Relaxed structures: In0.4375Ga0.5625As/In0.625Ga0.375As on In0.375Ga0.625As(001)

Each layer is strained to the substrate's lattice, and an alloy is one quasirandom cell.

Bulk In0.625Ga0.375As, strained in its (001) plane (In0.625Ga0.375As), relaxed in r2SCAN+rVV10:
{"group": "Pm", "cell": {"a": 8.222, "b": 8.222, "c": 12.077, "beta": 90.0}, "sites": [["As", "1a", 0.2492, 0, 0.6734], ["As", "1a", 0.2639, 0, 0.1774], ["As", "1a", 0.7377, 0, 0.1818], ["As", "1a", 0.749, 0, 0.6877], ["As", "1b", 0.2496, 0.5, 0.1877], ["As", "1b", 0.2625, 0.5, 0.6825], ["As", "1b", 0.737, 0.5, 0.6968], ["As", "1b", 0.7503, 0.5, 0.1921], ["As", "2c", 0.5019, 0.2502, 0.4543], ["As", "2c", 0.5111, 0.2375, 0.9352], ["As", "2c", 0.9882, 0.2502, 0.9254], ["As", "2c", 0.9991, 0.2369, 0.4449], ["Ga", "1a", 0.5036, 0, 0.5671], ["Ga", "1a", 0.5052, 0, 0.0575], ["Ga", "1a", 0.995, 0, 0.5663], ["Ga", "1b", 0.5048, 0.5, 0.5682], ["Ga", "2c", 0.745, 0.2457, 0.8086], ["In", "1a", 0.9969, 0, 0.0574], ["In", "1b", 0.5038, 0.5, 0.0585], ["In", "1b", 0.9949, 0.5, 0.567], ["In", "1b", 0.9959, 0.5, 0.0578], ["In", "2c", 0.2541, 0.2454, 0.8082], ["In", "2c", 0.2552, 0.2451, 0.3165], ["In", "2c", 0.7457, 0.2451, 0.3173]]}

A superlattice of the two layers (48 As, 21 Ga and 27 In atoms), relaxed in r2SCAN:
96
Lattice="8.2222 0 0 0 8.2222 0 0 0 35.717" pbc="T T T"
Ga 4.115 4.126 0.821
In 8.208 4.126 0.833
In 8.209 8.202 0.786
Ga 4.116 8.204 0.86
As 6.088 0.004 2.334
As 6.054 4.109 2.315
As 2.159 4.195 2.262
As 2.129 8.138 2.282
Ga 6.112 2.07 3.712
Ga 2.106 6.153 3.706
Ga 6.12 6.154 3.694
In 2.099 2.068 3.758
As 8.219 6.084 5.009
As 8.1 2.151 5.132
As 4.12 6.169 5.137
As 4.228 2.051 5.261
Ga 8.176 4.157 6.537
Ga 4.145 4.148 6.556
Ga 4.156 8.183 6.564
In 8.186 8.19 6.562
As 2.058 4.115 7.859
As 2.168 0.004 7.953
As 6.151 4.221 7.983
As 6.059 8.122 8.075
In 2.128 2.085 9.503
In 6.114 2.082 9.508
In 2.116 6.145 9.499
Ga 6.113 6.15 9.499
As 8.118 6.174 10.865
As 0.011 2.045 10.99
As 4.224 6.144 11.07
As 4.122 2.071 11.196
Ga 4.157 4.147 12.525
In 8.182 4.151 12.483
Ga 4.157 8.18 12.498
In 8.184 8.178 12.518
As 2.146 4.226 13.899
As 2.17 8.104 13.919
As 6.081 4.113 14.035
As 6.055 8.218 14.053
In 2.107 2.065 15.354
Ga 6.104 2.066 15.42
Ga 2.116 6.152 15.387
Ga 6.115 6.153 15.419
As 0.015 6.167 16.689
As 8.138 2.05 16.764
As 4.184 2.131 16.926
As 4.104 6.086 16.852
Ga 4.118 4.126 18.332
In 8.22 4.13 18.321
In 8.217 8.199 18.328
In 4.114 8.2 18.394
As 2.162 4.11 19.802
As 6.064 4.134 19.794
As 2.036 8.221 19.944
As 6.186 8.206 19.937
In 6.134 2.103 21.422
In 2.094 2.099 21.474
In 2.095 6.121 21.475
In 6.134 6.123 21.461
As 8.198 2.167 22.991
As 8.209 6.056 23.005
As 4.143 2.055 23.1
As 4.133 6.167 23.114
Ga 4.155 0.002 24.479
In 8.178 0.004 24.461
Ga 4.144 4.108 24.465
Ga 8.178 4.109 24.456
As 2.047 4.109 25.738
As 2.157 0.001 25.851
As 6.162 4.111 25.912
As 6.064 0 26.027
In 2.084 2.096 27.364
Ga 6.132 2.094 27.363
In 2.084 6.125 27.365
Ga 6.132 6.127 27.365
As 8.122 2.059 28.779
As 8.122 6.162 28.785
As 4.207 2.17 28.874
As 4.208 6.053 28.881
In 4.148 0.004 30.329
In 8.179 0.003 30.371
Ga 4.163 4.108 30.364
In 8.192 4.107 30.383
As 2.18 4.108 31.805
As 2.075 0.003 31.886
As 6.057 4.096 31.888
As 6.14 0.015 31.968
In 2.132 6.146 33.448
In 2.129 2.075 33.457
In 6.099 2.076 33.529
In 6.103 6.147 33.478
As 0.007 6.14 34.934
As 0.022 2.077 34.973
As 4.091 2.048 35.202
As 4.119 6.172 35.163
